Relaxed point defects in AgVTeO6 (P-31c)

Each is one defect in a periodic cell, named by the atoms that it adds and removes. Nearby atoms may have rearranged, and its site needn't be the most stable one. Unless it was free, the lattice is the bulk crystal's, which may come from another functional.

V in place of one Te atom (Ag8O48Te7V9, charge -1), loosely relaxed in r2SCAN:
72
Lattice="0 0 10.0616 10.1962 0 0 5.0981 8.8302 0" pbc="T T T"
Ag 12.673 4.438 0.049
Ag 10.215 8.814 0.044
Ag 7.67 4.44 0.06
Ag 5.106 8.804 0.07
O 4.095 1.735 1.425
O 6.641 2.778 1.423
O 9.601 4.405 1.436
O 6.694 6.154 1.439
O 11.789 6.18 1.447
O 12.167 8.818 1.436
O 1.977 0.028 1.463
O 9.294 1.706 1.488
O 11.764 2.72 1.45
O 4.427 4.375 1.473
O 9.187 7.246 1.485
O 14.273 7.165 1.46
V 2.53 1.5 2.265
Te 7.628 1.533 2.428
Te 5.133 5.886 2.445
Te 10.163 5.894 2.434
V 4.951 2.918 2.615
V 12.745 7.385 2.634
V 10.267 2.876 2.702
V 7.679 7.5 2.701
O 6.027 1.692 3.546
O 3.124 0.039 3.59
O 8.221 0.038 3.571
O 1.003 1.724 3.584
O 3.526 2.708 3.573
O 8.624 2.768 3.577
O 5.704 4.423 3.558
O 10.839 4.415 3.559
O 8.608 6.117 3.576
O 13.73 6.134 3.575
O 11.172 7.148 3.579
O 6.075 7.211 3.58
Ag 5.077 0.021 4.985
Ag 10.193 0.027 5.013
Ag 2.62 4.386 4.988
Ag 7.599 4.406 5.013
O 11.766 6.055 6.444
O 1.951 0.001 6.486
O 9.213 1.646 6.497
O 4.103 1.652 6.477
O 1.592 2.697 6.485
O 6.696 2.678 6.499
O 4.519 4.411 6.484
O 9.587 4.401 6.46
O 6.655 6.075 6.502
O 4.155 7.101 6.497
O 9.237 7.13 6.455
O 12.165 8.827 6.47
V 10.196 5.866 7.436
V 2.55 1.456 7.525
Te 12.748 7.333 7.536
V 7.649 1.442 7.58
Te 5.099 2.921 7.551
Te 10.197 2.919 7.563
V 5.105 5.864 7.6
Te 7.653 7.341 7.562
O 3.151 0.011 8.615
O 6.077 1.63 8.61
O 0.999 1.651 8.618
O 3.501 2.699 8.602
O 8.591 2.693 8.611
O 5.708 4.412 8.624
O 10.793 4.427 8.583
O 3.533 6.051 8.608
O 8.663 6.071 8.584
O 6.05 7.119 8.622
O 11.146 7.096 8.562
O 13.343 8.821 8.617

Te in place of one O atom (Ag8O47Te9V8, charge +2), loosely relaxed in r2SCAN:
72
Lattice="0 0 10.0616 10.1962 0 0 5.0981 8.8302 0" pbc="T T T"
Ag 7.588 4.57 0.033
Ag 10.182 8.76 0.01
Te 10.075 2.126 0.101
Ag 5.019 8.359 0.077
O 6.48 2.713 1.23
O 4.06 1.571 1.402
O 4.366 4.355 1.428
O 9.063 7.084 1.447
O 12.136 8.678 1.448
O 11.588 2.604 1.464
O 11.725 6.041 1.516
O 6.582 6.084 1.517
O 14.208 7.084 1.568
O 6.944 8.71 1.553
O 9.514 4.277 1.753
V 5.044 2.881 2.275
Te 7.612 1.433 2.398
Te 2.506 1.369 2.549
Te 10.138 5.933 2.5
Te 4.999 5.799 2.567
V 7.547 7.27 2.676
V 12.684 7.384 2.734
V 10.203 3.129 3.145
O 6.086 1.727 3.475
O 3.47 2.677 3.508
O 5.607 4.285 3.534
O 13.609 6.04 3.646
O 8.573 6.086 3.646
O 11.064 7.224 3.604
O 8.204 8.736 3.644
O 11.101 1.617 3.658
O 6.022 7.041 3.683
O 13.264 8.762 3.687
O 10.937 4.526 3.818
O 8.762 2.879 3.944
Ag 5.078 0.072 5.001
Ag 7.469 4.476 5.009
Ag 5.112 8.758 5.041
Ag 2.731 4.405 5.074
O 9.22 1.72 6.299
O 9.57 4.584 6.312
O 7.066 0.022 6.391
O 1.661 2.744 6.365
O 4.161 7.141 6.435
O 1.939 0.073 6.488
O 4.182 1.702 6.486
O 6.726 2.799 6.504
O 4.541 4.422 6.504
O 6.684 6.13 6.468
O 11.774 6.142 6.48
O 9.247 7.226 6.501
Te 10.194 3.079 7.218
V 7.64 1.444 7.315
V 2.674 1.521 7.425
V 5.134 5.907 7.42
Te 12.781 7.362 7.544
V 10.205 5.984 7.577
Te 7.662 7.421 7.564
Te 5.161 2.986 7.661
O 8.275 0.06 8.522
O 11.145 1.859 8.53
O 8.721 2.655 8.494
O 10.764 4.456 8.472
O 3.14 0.114 8.603
O 6.157 1.64 8.561
O 3.511 2.744 8.614
O 5.734 4.503 8.641
O 3.607 6.138 8.595
O 8.653 6.125 8.609
O 6.071 7.15 8.577
O 11.173 7.177 8.613
Ag 12.747 4.585 10.014

Te in place of one O atom (Ag8O47Te9V8, charge +4), loosely relaxed in r2SCAN:
72
Lattice="0 0 10.0616 10.1962 0 0 5.0981 8.8302 0" pbc="T T T"
Ag 7.491 4.629 0.04
Ag 12.863 4.635 0.029
Ag 5.047 8.519 0.032
Ag 10.216 8.751 0.027
Te 10.142 2.658 0.111
O 6.52 2.763 1.207
O 4.105 1.65 1.369
O 11.672 2.795 1.4
O 4.447 4.448 1.407
O 9.082 7.14 1.421
O 12.154 8.737 1.443
O 1.806 0.008 1.501
O 11.751 6.095 1.522
O 6.596 6.214 1.482
O 14.241 7.217 1.584
O 9.552 4.246 1.671
V 5.095 2.966 2.264
Te 7.621 1.48 2.377
Te 2.552 1.454 2.488
Te 10.159 5.998 2.487
Te 5.026 5.9 2.552
V 7.571 7.345 2.637
V 12.704 7.442 2.756
V 10.217 3.177 3.194
O 6.111 1.82 3.471
O 3.496 2.761 3.464
O 5.645 4.377 3.51
O 11.145 1.69 3.609
O 8.571 6.082 3.588
O 13.635 6.1 3.636
O 11.056 7.292 3.605
O 8.227 8.808 3.577
O 6.075 7.116 3.682
O 13.241 8.815 3.713
O 10.938 4.62 3.797
O 8.823 2.965 4.04
Ag 5.087 0.153 4.937
Ag 2.748 4.386 5.045
Ag 7.438 4.455 5.028
Ag 5.109 8.709 5.008
O 9.194 1.542 6.321
O 1.643 2.66 6.435
O 4.171 1.613 6.49
O 6.695 2.675 6.502
O 4.528 4.342 6.529
O 9.648 4.445 6.473
O 6.706 6.063 6.507
O 4.124 7.063 6.496
O 9.265 7.164 6.503
O 12.108 8.712 6.466
O 7.018 8.816 6.549
O 11.802 5.927 6.624
V 7.595 1.328 7.333
Te 10.173 2.844 7.286
V 2.697 1.428 7.439
V 5.115 5.841 7.413
V 10.139 5.973 7.442
Te 5.158 2.909 7.691
Te 7.62 7.347 7.656
Te 12.759 7.267 7.661
O 8.656 2.646 8.471
O 3.187 0.021 8.632
O 6.136 1.547 8.587
O 11.063 1.634 8.647
O 3.498 2.635 8.629
O 8.681 6.054 8.625
O 6.045 7.04 8.644
O 11.119 7.052 8.647
O 13.351 8.829 8.587
O 5.721 4.421 8.658
O 3.636 6.065 8.662
O 10.709 4.074 8.886

Te in place of one O atom (Ag8O47Te9V8, charge -2), loosely relaxed in r2SCAN:
72
Lattice="0 0 10.0616 10.1962 0 0 5.0981 8.8302 0" pbc="T T T"
Ag 5.068 8.624 0.036
Te 10.235 2.464 0.457
O 6.595 2.839 1.214
O 1.814 2.686 1.259
O 11.872 6.137 1.267
O 4.237 1.575 1.405
O 4.457 4.423 1.365
O 9.075 7.133 1.428
O 12.132 8.773 1.427
O 6.682 6.103 1.459
O 4.148 7.179 1.466
O 7.046 8.808 1.527
V 5.218 2.925 2.185
O 9.529 3.326 2.241
V 12.661 7.247 2.351
Te 2.639 1.445 2.524
Te 10.114 5.807 2.485
Te 5.077 5.857 2.497
Te 7.699 1.317 2.648
V 7.653 7.334 2.61
O 11.122 7.116 3.438
O 6.044 1.754 3.479
O 3.494 2.792 3.462
O 5.716 4.35 3.462
O 13.643 6.016 3.478
O 1.011 1.526 3.604
O 6.043 7.128 3.579
O 8.337 8.797 3.603
O 8.549 6.165 3.67
O 13.223 8.63 3.694
V 10.156 2.964 3.811
O 10.857 4.512 4.068
O 8.67 2.615 4.494
Ag 5.174 0.02 4.973
Ag 7.388 4.477 5.043
Ag 2.768 4.485 5.068
Ag 5.021 8.692 5.057
O 3.973 1.699 6.349
O 11.691 2.765 6.375
O 4.634 4.549 6.376
O 9.448 4.494 6.423
O 11.725 6.154 6.424
O 9.198 7.215 6.434
O 1.836 0.041 6.491
O 6.975 0.024 6.516
O 6.746 2.574 6.455
O 6.685 6.126 6.499
O 14.297 7.17 6.486
O 9.285 1.531 6.64
V 2.586 1.558 7.394
Te 10.116 3.013 7.43
V 10.172 5.964 7.406
V 5.097 5.876 7.5
V 7.576 1.476 7.596
Te 5.109 2.966 7.584
Te 7.615 7.444 7.553
Te 12.737 7.385 7.551
O 10.796 4.51 8.439
O 3.166 0.116 8.545
O 3.386 2.684 8.576
O 8.548 2.855 8.578
O 13.699 6.07 8.561
O 8.658 6.176 8.577
O 11.121 7.129 8.572
O 6.056 7.203 8.604
O 13.337 8.805 8.647
O 6.173 1.672 8.72
O 11.085 1.851 8.651
O 5.604 4.56 8.671
Ag 2.605 4.512 9.928
Ag 7.582 4.625 9.985
Ag 10.162 8.724 10.014

Te in place of one O atom (Ag8O47Te9V8, charge -4), loosely relaxed in r2SCAN:
72
Lattice="0 0 10.0616 10.1962 0 0 5.0981 8.8302 0" pbc="T T T"
Ag 7.661 4.397 0.001
Ag 12.722 4.445 0.014
Te 9.469 1.906 0.669
O 6.704 6.231 1.448
O 1.957 0.007 1.509
O 4.159 1.673 1.497
O 6.522 2.845 1.47
O 4.43 4.368 1.512
O 11.803 6.108 1.518
O 9.226 7.226 1.459
O 14.148 7.151 1.455
O 11.92 8.781 1.495
O 9.637 4.459 1.605
O 1.686 2.87 1.653
Te 7.508 1.449 2.44
Te 10.183 6.009 2.526
Te 2.624 1.464 2.556
V 5.058 3.058 2.602
Te 5.065 5.923 2.583
V 7.59 7.356 2.58
V 12.753 7.365 2.602
V 10.306 3.046 2.904
O 8.272 0.027 3.528
O 3.209 0.023 3.629
O 0.989 1.633 3.641
O 6.078 1.693 3.617
O 8.685 2.722 3.553
O 8.579 6.139 3.603
O 11.106 7.238 3.63
O 3.544 2.744 3.669
O 5.666 4.354 3.706
O 10.842 4.547 3.708
O 13.615 6.236 3.721
O 6.173 7.223 3.692
Ag 7.629 4.397 5.019
Ag 5.114 8.77 5.046
Ag 5.088 0.06 5.053
Ag 12.758 4.454 5.054
O 7.15 0.088 6.284
O 9.233 1.627 6.293
O 1.609 2.666 6.346
O 9.619 4.465 6.283
O 6.549 2.726 6.375
O 11.699 6.112 6.417
O 4.216 6.999 6.397
O 4.024 1.644 6.471
O 4.381 4.393 6.503
O 6.705 6.019 6.482
O 9.287 7.181 6.51
O 7.05 8.783 6.487
Te 10.168 2.978 7.288
V 7.607 1.467 7.352
Te 5.043 2.9 7.531
V 5.065 5.844 7.498
V 10.292 5.913 7.527
Te 7.678 7.278 7.532
Te 12.789 7.396 7.53
V 2.494 1.414 7.567
O 8.521 2.891 8.236
O 11.106 1.687 8.445
O 6.02 1.58 8.492
O 10.832 4.369 8.461
O 8.161 0.233 8.574
O 3.435 2.685 8.6
O 5.702 4.339 8.574
O 8.609 6.008 8.58
O 6.088 7.081 8.573
O 8.2 8.818 8.622
O 3.699 6.123 8.674
O 11.121 7.006 8.67
Ag 10.137 8.825 10.032
Ag 5.215 8.377 10.054

Te in place of one O atom (Ag8O47Te9V8, charge +3, atomic moments summing to 0.8 μB), loosely relaxed in r2SCAN:
72
Lattice="0 0 10.0616 10.1962 0 0 5.0981 8.8302 0" pbc="T T T"
Ag 7.56 4.593 0.037
Ag 10.182 8.764 0.019
Te 10.083 2.13 0.116
Ag 5.041 8.34 0.067
O 6.462 2.711 1.24
O 4.045 1.576 1.39
O 11.574 2.615 1.438
O 4.353 4.364 1.426
O 9.043 7.06 1.42
O 12.123 8.684 1.45
O 11.712 6.026 1.494
O 6.551 6.11 1.499
O 6.905 8.721 1.527
O 14.188 7.106 1.576
O 9.494 4.218 1.731
V 5.025 2.892 2.277
Te 7.579 1.434 2.417
Te 2.495 1.367 2.528
Te 10.125 5.909 2.467
Te 4.977 5.81 2.566
V 7.536 7.256 2.661
V 12.657 7.388 2.74
V 10.175 3.116 3.159
O 6.054 1.732 3.491
O 3.446 2.676 3.497
O 5.593 4.295 3.53
O 11.089 1.609 3.641
O 8.553 6.045 3.606
O 13.587 6.041 3.645
O 11.028 7.212 3.579
O 8.194 8.724 3.607
O 6.021 7.042 3.68
O 13.228 8.755 3.706
O 10.922 4.525 3.794
O 8.753 2.878 3.986
Ag 5.076 0.068 4.985
Ag 7.471 4.478 5.016
Ag 5.109 8.76 5.027
Ag 2.722 4.398 5.069
O 9.244 1.721 6.343
O 9.594 4.585 6.321
O 7.069 0.036 6.415
O 1.679 2.747 6.393
O 4.173 7.151 6.43
O 1.949 0.078 6.499
O 4.21 1.688 6.495
O 6.744 2.806 6.52
O 4.543 4.409 6.515
O 6.698 6.131 6.457
O 11.786 6.155 6.483
O 9.265 7.227 6.503
Te 10.218 3.094 7.247
V 7.661 1.452 7.317
V 2.702 1.507 7.409
V 5.142 5.909 7.381
V 10.226 5.997 7.575
Te 7.678 7.411 7.572
Te 12.797 7.371 7.558
Te 5.179 2.984 7.684
O 8.311 0.074 8.527
O 8.751 2.705 8.531
O 10.804 4.464 8.489
O 3.158 0.102 8.606
O 6.189 1.646 8.579
O 11.15 1.852 8.562
O 3.527 2.723 8.622
O 5.742 4.509 8.642
O 3.628 6.149 8.593
O 8.676 6.118 8.608
O 6.087 7.131 8.57
O 11.182 7.188 8.616
Ag 12.777 4.591 9.999

Te in place of one O atom (Ag8O47Te9V8, charge -1, atomic moments summing to 0.8 μB), loosely relaxed in r2SCAN:
72
Lattice="0 0 10.0616 10.1962 0 0 5.0981 8.8302 0" pbc="T T T"
Te 10.215 2.335 0.43
O 1.793 2.648 1.109
O 6.579 2.952 1.224
O 4.264 1.639 1.342
O 11.905 6.18 1.311
O 4.457 4.529 1.399
O 9.101 7.124 1.427
O 1.948 0.001 1.466
O 7.044 0.02 1.458
O 6.687 6.157 1.502
O 14.364 7.285 1.502
V 5.191 3.021 2.185
O 9.691 3.345 2.222
V 12.69 7.393 2.343
Te 2.673 1.451 2.435
Te 10.213 5.859 2.479
Te 5.088 5.949 2.557
Te 7.7 1.473 2.722
V 7.718 7.321 2.658
O 3.47 2.845 3.367
O 3.3 0.004 3.533
O 6.024 1.843 3.497
O 5.693 4.417 3.504
O 13.675 6.151 3.538
O 11.149 7.187 3.464
O 1.071 1.569 3.555
O 6.087 7.212 3.613
O 8.576 6.183 3.692
O 13.219 8.74 3.712
V 10.231 2.987 3.821
O 10.89 4.535 4.119
O 8.665 2.565 4.376
Ag 5.192 0.013 4.982
Ag 7.413 4.444 5.027
Ag 2.781 4.526 5.033
Ag 15.167 8.683 5.066
O 3.918 1.622 6.258
O 4.601 4.522 6.34
O 11.611 2.705 6.356
O 9.422 4.458 6.427
O 9.21 7.162 6.449
O 6.752 2.548 6.463
O 6.688 6.065 6.494
O 11.729 6.096 6.505
O 14.277 7.141 6.54
O 6.886 8.791 6.467
O 9.226 1.508 6.62
O 12.05 8.79 6.593
V 2.559 1.503 7.284
Te 10.056 2.972 7.436
V 5.085 5.832 7.441
V 10.169 5.92 7.414
V 7.527 1.44 7.596
Te 5.067 2.933 7.588
Te 7.614 7.392 7.552
Te 12.736 7.348 7.662
O 3.14 0.088 8.501
O 3.304 2.641 8.488
O 10.728 4.43 8.502
O 8.519 2.798 8.611
O 5.56 4.499 8.65
O 3.513 6.011 8.601
O 8.647 6.141 8.595
O 6.06 7.111 8.596
O 11.097 7.076 8.636
O 6.139 1.639 8.727
O 11.01 1.786 8.673
O 13.373 8.776 8.715
Ag 2.646 4.484 9.971
Ag 7.528 4.652 9.976
Ag 5.232 8.534 10.036
Ag 10.137 8.73 10.016

Te in place of one O atom (Ag8O47Te9V8, charge -3, atomic moments summing to 0.8 μB), loosely relaxed in r2SCAN:
72
Lattice="0 0 10.0616 10.1962 0 0 5.0981 8.8302 0" pbc="T T T"
Ag 7.613 4.436 0.035
Ag 12.738 4.427 0.001
Te 9.42 1.953 0.668
O 6.692 6.262 1.438
O 9.208 7.226 1.432
O 14.178 7.23 1.439
O 1.897 0.024 1.481
O 4.146 1.695 1.475
O 6.545 2.877 1.504
O 4.435 4.385 1.492
O 11.808 6.131 1.487
O 11.923 8.826 1.49
O 11.846 2.881 1.628
O 9.633 4.45 1.587
Te 2.6 1.474 2.512
Te 7.484 1.474 2.484
Te 10.184 6.025 2.492
V 5.028 3.08 2.612
Te 5.055 5.949 2.559
V 7.588 7.351 2.601
V 12.748 7.393 2.565
V 10.297 3.069 2.917
O 8.258 0.048 3.541
O 3.191 0.029 3.584
O 0.952 1.626 3.603
O 6.032 1.706 3.635
O 8.668 2.743 3.565
O 3.504 2.756 3.643
O 8.574 6.125 3.578
O 11.093 7.263 3.595
O 5.626 4.375 3.708
O 10.843 4.573 3.687
O 13.597 6.258 3.68
O 6.171 7.225 3.697
Ag 7.616 4.398 5.029
Ag 5.071 0.031 5.058
Ag 12.766 4.463 5.061
Ag 5.118 8.766 5.064
O 7.147 0.066 6.324
O 9.239 1.612 6.325
O 9.618 4.43 6.306
O 1.631 2.649 6.355
O 6.606 2.713 6.405
O 11.693 6.091 6.43
O 4.198 6.981 6.401
O 4.068 1.622 6.475
O 4.408 4.369 6.501
O 6.696 6.01 6.473
O 9.287 7.151 6.508
O 7.071 8.775 6.471
Te 10.195 2.956 7.307
V 7.637 1.426 7.401
Te 5.085 2.885 7.534
V 5.06 5.825 7.503
Te 7.674 7.264 7.52
Te 12.783 7.357 7.534
V 2.533 1.401 7.562
V 10.282 5.892 7.554
O 8.575 2.839 8.322
O 6.06 1.57 8.523
O 11.138 1.66 8.459
O 10.846 4.354 8.48
O 8.224 0.161 8.593
O 3.469 2.662 8.596
O 5.717 4.334 8.583
O 8.597 5.99 8.579
O 6.076 7.081 8.564
O 8.209 8.799 8.614
O 3.683 6.088 8.67
O 11.114 6.998 8.677
Ag 5.276 8.468 10.02
Ag 10.132 8.829 10.032

Te in place of one Ag atom (Ag7O48Te9V8, charge +3), loosely relaxed in r2SCAN:
72
Lattice="0 0 10.0616 10.1962 0 0 5.0981 8.8302 0" pbc="T T T"
Ag 5.113 0 -0.001
O 1.758 0.021 1.331
O 9.28 1.592 1.367
O 4.124 1.738 1.393
O 6.603 2.744 1.39
O 11.671 2.794 1.393
O 4.495 4.382 1.394
O 9.575 4.367 1.407
O 6.734 6.153 1.4
O 11.806 6.159 1.41
O 9.141 7.183 1.417
O 14.395 7.276 1.364
O 12.13 8.752 1.38
Te 2.509 1.525 2.359
Te 7.606 1.455 2.354
Te 5.116 5.883 2.371
Te 10.179 5.895 2.362
V 5.076 2.945 2.619
V 10.191 2.988 2.643
V 7.65 7.314 2.633
V 12.687 7.367 2.634
O 3.093 0.022 3.431
O 6.043 1.669 3.518
O 11.143 1.711 3.53
O 8.595 2.721 3.461
O 3.488 2.756 3.533
O 5.701 4.419 3.531
O 10.787 4.436 3.546
O 13.72 6.118 3.458
O 6.074 7.143 3.541
O 11.135 7.161 3.549
O 13.313 8.827 3.522
O 8.606 6.086 3.551
Ag 7.648 4.415 5.036
Ag 12.741 4.419 5.022
Ag 5.107 8.819 5.023
Ag 10.202 8.82 5.026
O 1.984 0.004 6.535
O 4.166 1.674 6.491
O 9.229 1.681 6.501
O 6.698 2.746 6.509
O 4.51 4.395 6.511
O 9.59 4.399 6.533
O 11.795 6.062 6.516
O 4.151 7.11 6.519
O 9.244 7.149 6.535
O 1.579 2.71 6.603
O 6.69 6.123 6.63
O 12.181 8.803 6.577
V 2.629 1.465 7.408
V 7.661 1.484 7.405
V 5.085 5.832 7.427
V 10.209 5.874 7.449
Te 5.135 2.93 7.693
Te 10.182 2.935 7.688
Te 12.772 7.308 7.672
Te 7.697 7.386 7.707
O 6.159 1.634 8.631
O 3.502 2.671 8.637
O 3.198 0.084 8.665
O 0.92 1.537 8.696
O 8.572 2.648 8.658
O 10.797 4.438 8.668
O 5.715 4.467 8.656
O 3.611 6.041 8.654
O 8.683 6.084 8.673
O 11.163 7.085 8.651
O 6.018 7.299 8.727
O 13.501 8.813 8.665
Ag 2.552 4.413 10.058
Ag 7.652 4.4 10.057
Te 5.139 8.828 10.052

Te in place of one V atom (Ag8O48Te9V7, charge +1), relaxed in r2SCAN:
72
Lattice="0 0 10.0616 10.1962 0 0 5.0981 8.8302 0" pbc="T T T"
O 9.243 1.646 1.444
O 4.159 1.707 1.436
O 6.642 2.736 1.445
O 9.54 4.429 1.447
O 6.694 6.107 1.449
O 9.193 7.182 1.428
O 12.137 8.791 1.425
O 1.609 2.774 1.451
O 4.49 4.396 1.452
O 11.788 6.131 1.458
O 14.305 7.163 1.454
O 7.056 8.81 1.451
Te 2.614 1.435 2.52
Te 7.58 1.436 2.501
V 5.098 2.971 2.521
Te 10.196 2.951 2.513
Te 5.098 5.887 2.511
Te 10.195 5.972 2.512
V 7.621 7.348 2.502
V 12.773 7.348 2.53
O 0.952 1.645 3.579
O 6.037 1.703 3.593
O 3.55 2.734 3.583
O 8.587 2.773 3.574
O 5.707 4.399 3.577
O 10.851 4.43 3.578
O 8.604 6.13 3.57
O 13.699 6.106 3.577
O 6.085 7.164 3.571
O 11.199 7.181 3.599
O 8.252 8.793 3.602
O 13.338 8.812 3.572
Ag 2.604 4.415 5.102
Ag 7.619 4.457 5.093
Ag 5.078 8.782 5.095
Ag 10.194 8.829 5.071
O 1.954 0.015 6.48
O 7.052 0.016 6.473
O 4.1 1.666 6.477
O 9.2 1.668 6.477
O 1.593 2.705 6.479
O 6.694 2.705 6.484
O 4.517 4.429 6.473
O 9.603 4.428 6.473
O 6.649 6.09 6.482
O 11.748 6.079 6.48
O 4.139 7.114 6.481
O 9.243 7.117 6.482
V 2.545 1.466 7.544
V 7.649 1.466 7.544
Te 5.097 2.931 7.544
Te 10.195 2.937 7.545
V 5.097 5.88 7.546
V 10.195 5.878 7.546
Te 7.653 7.354 7.546
Te 12.739 7.354 7.543
O 3.144 0.017 8.615
O 8.242 0.015 8.609
O 0.995 1.668 8.611
O 6.095 1.666 8.61
O 3.501 2.704 8.604
O 8.602 2.704 8.61
O 5.678 4.429 8.615
O 10.788 4.428 8.616
O 3.545 6.089 8.607
O 8.642 6.079 8.609
O 6.057 7.114 8.608
O 11.149 7.118 8.607
Ag 5.098 0.001 10.02
Ag 7.589 4.413 9.988
Ag 2.577 4.456 9.997
Ag 5.117 8.78 9.993
